Relaxed crystal structures

Ca2AgNi2V3O12 (I41/acd), relaxed in r2SCAN+U:
{"group": "I4_1/acd", "origin": 2, "cell": {"a": 12.398, "c": 12.383}, "sites": [["Ag", "8b", 0, 0.25, 0.125], ["Ca", "16e", 0.1213, 0, 0.25], ["Ni", "16c", 0, 0, 0], ["V", "8a", 0, 0.25, 0.375], ["V", "16e", 0.3721, 0, 0.25], ["O", "32g", -0.0408, 0.0473, 0.1543], ["O", "32g", 0.1543, -0.0337, 0.0507], ["O", "32g", 0.0551, 0.1516, -0.0436]]}

Ca2AgNi2(AsO4)3 (C2/c), relaxed in r2SCAN+U:
{"group": "C2/c", "cell": {"a": 12.271, "b": 12.962, "c": 6.773, "beta": 112.9}, "sites": [["Ag", "4e", 0, 0.9845, 0.25], ["Ca", "4b", 0.5, 0, 0], ["Ca", "4e", 0, 0.258, 0.25], ["Ni", "8f", 0.2785, 0.6612, 0.3685], ["As", "4e", 0, 0.7232, 0.25], ["As", "8f", 0.2372, 0.894, 0.1285], ["O", "8f", 0.4539, 0.7017, 0.5297], ["O", "8f", 0.0996, 0.6368, 0.2284], ["O", "8f", 0.3263, 0.6678, 0.1075], ["O", "8f", 0.116, 0.4139, 0.3128], ["O", "8f", 0.2317, 0.8202, 0.3316], ["O", "8f", 0.3339, 0.5076, 0.3904]]}

Ca2AgNi2(AsO4)3 (P21/c), relaxed in r2SCAN+U:
{"group": "P2_1/c", "cell": {"a": 12.339, "b": 12.962, "c": 6.759, "beta": 113.51}, "sites": [["Ag", "4e", 0.7517, 0.7351, 0.2524], ["Ca", "4e", 0.7316, 0.2565, 0.0182], ["Ca", "4e", 0.7583, 0.0095, 0.2775], ["Ni", "4e", 0.0277, 0.4144, 0.3593], ["Ni", "4e", 0.5277, 0.9078, 0.3734], ["As", "4e", 0.7508, 0.4735, 0.2498], ["As", "4e", 0.9904, 0.6492, 0.1382], ["As", "4e", 0.484, 0.1385, 0.1234], ["O", "4e", 0.2034, 0.4607, 0.5175], ["O", "4e", 0.7017, 0.9431, 0.5403], ["O", "4e", 0.8487, 0.3989, 0.1935], ["O", "4e", 0.3453, 0.8772, 0.251], ["O", "4e", 0.0734, 0.4152, 0.0968], ["O", "4e", 0.5799, 0.9198, 0.1173], ["O", "4e", 0.864, 0.1697, 0.3048], ["O", "4e", 0.3688, 0.6574, 0.3115], ["O", "4e", 0.9848, 0.5748, 0.3412], ["O", "4e", 0.4777, 0.0645, 0.3257], ["O", "4e", 0.0839, 0.2615, 0.3882], ["O", "4e", 0.5821, 0.7539, 0.3874]]}

Ca2AgNi2V3O12 (P21/c), relaxed in r2SCAN+U:
{"group": "P2_1/c", "cell": {"a": 12.211, "b": 12.987, "c": 6.798, "beta": 112.34}, "sites": [["Ag", "4e", 0.7505, 0.7337, 0.2503], ["Ca", "4e", 0.7335, 0.2563, 0.0152], ["Ca", "4e", 0.7594, 0.0118, 0.279], ["Ni", "4e", 0.0319, 0.4175, 0.3641], ["Ni", "4e", 0.5309, 0.9089, 0.3773], ["V", "4e", 0.7491, 0.4704, 0.2478], ["V", "4e", 0.9875, 0.6515, 0.135], ["V", "4e", 0.4822, 0.1378, 0.121], ["O", "4e", 0.2026, 0.4673, 0.5138], ["O", "4e", 0.7032, 0.9453, 0.538], ["O", "4e", 0.8536, 0.3976, 0.2023], ["O", "4e", 0.351, 0.8737, 0.2612], ["O", "4e", 0.071, 0.4163, 0.0966], ["O", "4e", 0.5795, 0.9214, 0.1196], ["O", "4e", 0.8653, 0.1757, 0.3137], ["O", "4e", 0.3681, 0.6577, 0.3136], ["O", "4e", 0.9833, 0.5775, 0.3431], ["O", "4e", 0.474, 0.0642, 0.3258], ["O", "4e", 0.0891, 0.2651, 0.394], ["O", "4e", 0.584, 0.7553, 0.3927]]}

Ca2AgNi2V2O8(AsO4) (P21/c), relaxed in r2SCAN+U:
{"group": "P2_1/c", "cell": {"a": 12.271, "b": 13.007, "c": 6.79, "beta": 113.06}, "sites": [["Ag", "4e", 0.7505, 0.7302, 0.2537], ["Ca", "4e", 0.7346, 0.2557, 0.0134], ["Ca", "4e", 0.7592, 0.0124, 0.2794], ["Ni", "4e", 0.0306, 0.4178, 0.3641], ["Ni", "4e", 0.53, 0.9106, 0.3783], ["As", "4e", 0.7511, 0.471, 0.2497], ["V", "4e", 0.9872, 0.651, 0.1342], ["V", "4e", 0.483, 0.1389, 0.1192], ["O", "4e", 0.2048, 0.4656, 0.5171], ["O", "4e", 0.7045, 0.9447, 0.544], ["O", "4e", 0.8513, 0.3979, 0.1963], ["O", "4e", 0.3473, 0.8763, 0.2558], ["O", "4e", 0.072, 0.4165, 0.0996], ["O", "4e", 0.5799, 0.9212, 0.1221], ["O", "4e", 0.8657, 0.1743, 0.3118], ["O", "4e", 0.3676, 0.6589, 0.316], ["O", "4e", 0.9838, 0.5772, 0.3436], ["O", "4e", 0.4777, 0.066, 0.3276], ["O", "4e", 0.0876, 0.265, 0.395], ["O", "4e", 0.5818, 0.7565, 0.3958]]}

Ca2CuNi2V3O12 (P21/c), relaxed in r2SCAN+U:
{"group": "P2_1/c", "cell": {"a": 12.226, "b": 13.022, "c": 6.812, "beta": 112.59}, "sites": [["Cu", "4e", 0.7485, 0.7514, 0.0035], ["Ca", "4e", 0.7335, 0.2563, 0.0161], ["Ca", "4e", 0.7587, 0.0108, 0.2753], ["Ni", "4e", 0.0323, 0.4177, 0.3667], ["Ni", "4e", 0.5305, 0.9099, 0.3792], ["V", "4e", 0.7493, 0.4698, 0.247], ["V", "4e", 0.9876, 0.6499, 0.134], ["V", "4e", 0.4819, 0.1373, 0.1199], ["O", "4e", 0.2031, 0.4669, 0.5158], ["O", "4e", 0.7022, 0.9486, 0.5341], ["O", "4e", 0.8544, 0.3962, 0.206], ["O", "4e", 0.3513, 0.8733, 0.261], ["O", "4e", 0.07, 0.417, 0.0972], ["O", "4e", 0.577, 0.9222, 0.1186], ["O", "4e", 0.8654, 0.1746, 0.3124], ["O", "4e", 0.3687, 0.6582, 0.3125], ["O", "4e", 0.9828, 0.5761, 0.3405], ["O", "4e", 0.4731, 0.0642, 0.3235], ["O", "4e", 0.0892, 0.2652, 0.3954], ["O", "4e", 0.5853, 0.7569, 0.3991]]}

CaAgNiReO6 (P21), relaxed in r2SCAN+U:
{"group": "P2_1", "cell": {"a": 5.389, "b": 5.469, "c": 7.709, "beta": 90.38}, "sites": [["Ca", "2a", 0.7403, 0.04, -0.0025], ["Ag", "2a", 0.7516, 0.9724, 0.4947], ["Re", "2a", 0.2437, -0.0085, 0.7478], ["Ni", "2a", 0.2545, -0.0048, 0.2514], ["O", "2a", 0.8317, 0.4714, 0.0073], ["O", "2a", 0.681, 0.5099, 0.4833], ["O", "2a", 0.4435, 0.2647, 0.8011], ["O", "2a", 0.058, 0.7045, 0.721], ["O", "2a", 0.4791, 0.2877, 0.2], ["O", "2a", 0.0416, 0.6788, 0.2771]]}

NaCa2Ni2V2O8(AsO4) (P21/c), relaxed in r2SCAN+U:
{"group": "P2_1/c", "cell": {"a": 12.243, "b": 12.968, "c": 6.802, "beta": 113.01}, "sites": [["Na", "4e", 0.7505, 0.7234, 0.2504], ["Ca", "4e", 0.7355, 0.2555, 0.0119], ["Ca", "4e", 0.7591, 0.0134, 0.2785], ["Ni", "4e", 0.0308, 0.417, 0.3642], ["Ni", "4e", 0.5305, 0.9102, 0.3781], ["As", "4e", 0.751, 0.4716, 0.2492], ["V", "4e", 0.9872, 0.6511, 0.1337], ["V", "4e", 0.4829, 0.1392, 0.119], ["O", "4e", 0.2062, 0.4629, 0.5198], ["O", "4e", 0.7059, 0.9432, 0.545], ["O", "4e", 0.8515, 0.3977, 0.1975], ["O", "4e", 0.3476, 0.877, 0.2558], ["O", "4e", 0.0741, 0.4154, 0.1013], ["O", "4e", 0.5818, 0.9201, 0.123], ["O", "4e", 0.8654, 0.1749, 0.3132], ["O", "4e", 0.3676, 0.6597, 0.3176], ["O", "4e", 0.9837, 0.5773, 0.3435], ["O", "4e", 0.4776, 0.0662, 0.3277], ["O", "4e", 0.0888, 0.2634, 0.3937], ["O", "4e", 0.5837, 0.7553, 0.3954]]}

Ca2AgNi2V2O8(AsO4) (I41/acd), relaxed in r2SCAN+U:
{"group": "I4_1/acd", "origin": 2, "cell": {"a": 12.368, "c": 12.437}, "sites": [["Ag", "8b", 0, 0.25, 0.125], ["Ca", "16e", 0.1193, 0, 0.25], ["Ni", "16c", 0, 0, 0], ["As", "8a", 0, 0.25, 0.375], ["V", "16e", 0.3705, 0, 0.25], ["O", "32g", -0.0426, 0.0453, 0.1537], ["O", "32g", 0.1536, -0.0319, 0.05], ["O", "32g", 0.0561, 0.1557, -0.0424]]}

Ca2AgNi2V2O8(AsO4) (Ibca), relaxed in r2SCAN+U:
{"group": "Ibca", "cell": {"a": 12.409, "b": 12.374, "c": 12.37}, "sites": [["Ag", "8e", 0, 0.25, 0.1249], ["Ca", "8c", 0.1208, 0, 0.25], ["Ca", "8d", 0.25, 0.1275, 0], ["Ni", "8a", 0, 0, 0], ["Ni", "8b", 0.25, 0.25, 0.25], ["As", "8c", 0.3725, 0, 0.25], ["V", "8d", 0.25, 0.3769, 0], ["V", "8e", 0, 0.25, 0.3751], ["O", "16f", -0.0411, 0.0491, 0.156], ["O", "16f", 0.1543, -0.0346, 0.0504], ["O", "16f", 0.0549, 0.1512, -0.0435], ["O", "16f", 0.2966, 0.7106, 0.5961], ["O", "16f", 0.2155, 0.907, 0.6988], ["O", "16f", 0.4012, 0.8048, 0.7939]]}

Ca2CuNi2V3O12 (Iba2), relaxed in r2SCAN+U:
{"group": "Iba2", "cell": {"a": 12.442, "b": 12.17, "c": 12.444}, "sites": [["Cu", "8c", 0.2037, 0.8748, 0.0486], ["Ca", "4a", 0, 0, 0.1236], ["Ca", "4b", 0, 0.5, 0.8795], ["Ca", "8c", 0.1282, 0.7491, 0.2547], ["Ni", "8c", -0.0004, 0.7507, 0], ["Ni", "8c", 0.251, -0.0003, 0.2522], ["V", "4a", 0, 0, 0.3727], ["V", "4b", 0, 0.5, 0.6278], ["V", "8c", 0.3777, 0.7494, 0.2497], ["V", "8c", 0.2497, 0.1248, -0.0017], ["O", "8c", 0.0516, 0.9047, 0.9605], ["O", "8c", 0.9549, 0.5972, 0.0411], ["O", "8c", 0.9651, 0.8031, 0.154], ["O", "8c", 0.0336, 0.6998, 0.8454], ["O", "8c", 0.1582, 0.7194, 0.053], ["O", "8c", 0.8508, 0.7978, 0.9454], ["O", "8c", 0.7096, 0.3466, 0.2963], ["O", "8c", 0.2903, 0.154, 0.6999], ["O", "8c", 0.904, 0.4481, 0.2155], ["O", "8c", 0.0953, 0.0514, 0.7841], ["O", "8c", 0.8073, 0.5471, 0.4009], ["O", "8c", 0.1995, 0.9695, 0.5934]]}

Ca2CuNi2V3O12 (C2/c), relaxed in r2SCAN+U:
{"group": "I2/a", "cell": {"a": 12.16, "b": 12.447, "c": 12.447, "beta": 90.08}, "sites": [["Cu", "8f", 0.1241, 0.0475, 0.2041], ["Ca", "4e", 0.25, 0.1234, 0], ["Ca", "4e", 0.25, 0.6203, 0], ["Ca", "8f", -0.001, 0.2551, 0.1283], ["Ni", "4a", 0, 0, 0], ["Ni", "4b", 0, 0.5, 0], ["Ni", "4c", 0.75, 0.25, 0.75], ["Ni", "4d", 0.25, 0.25, 0.75], ["V", "4e", 0.25, 0.3726, 0], ["V", "4e", 0.25, 0.8719, 0], ["V", "8f", -0.0012, 0.2512, 0.3778], ["V", "8f", 0.3748, -0.0018, 0.2529], ["O", "8f", 0.1533, 0.96, 0.0471], ["O", "8f", 0.1542, 0.041, 0.4509], ["O", "8f", 0.0522, 0.1534, 0.9651], ["O", "8f", 0.0513, 0.8449, 0.5336], ["O", "8f", 0.9698, 0.0516, 0.1581], ["O", "8f", 0.9522, 0.9442, 0.3505], ["O", "8f", 0.5966, 0.3006, 0.7085], ["O", "8f", 0.5958, 0.704, 0.7895], ["O", "8f", 0.6972, 0.215, 0.9042], ["O", "8f", 0.6994, 0.7834, 0.5956], ["O", "8f", 0.798, 0.3981, 0.8058], ["O", "8f", 0.7794, 0.5905, 0.6982]]}
